Relaxed structures from a DFT study of a free-standing (100) film of 12 cation layers cut from rock salt (Fm-3m) MgO; bare

They can include metastable forms, forms that only their symmetry keeps from distorting, and reference structures, such as a clean host or a free molecule. Many lattices were held, and may come from another functional. Learned potentials proposed many of the starting structures, and made any amorphous part.

A film (12 Mg and 12 O atoms), relaxed in r2SCAN+rVV10:
24
Lattice="2.9606 0 0 0 2.9606 0 0 0 37.1" pbc="T T F"
O 2.939 0.022 7.017
Mg 1.458 1.503 7.06
Mg 2.939 0.023 9.131
O 1.459 1.503 9.139
O 2.941 0.024 11.228
Mg 1.461 1.504 11.23
Mg 2.944 0.025 13.32
O 1.464 1.505 13.321
O 2.949 0.027 15.413
Mg 1.468 1.507 15.413
Mg 2.954 0.028 17.504
O 1.474 1.509 17.504
O 2.959 0.03 19.596
Mg 1.479 1.511 19.596
Mg 0.004 0.032 21.687
O 1.485 1.513 21.687
O 0.009 0.034 23.779
Mg 1.49 1.514 23.78
Mg 0.013 0.035 25.87
O 1.493 1.515 25.872
O 0.016 0.035 27.961
Mg 1.496 1.516 27.969
Mg 0.017 0.036 30.04
O 1.497 1.516 30.083
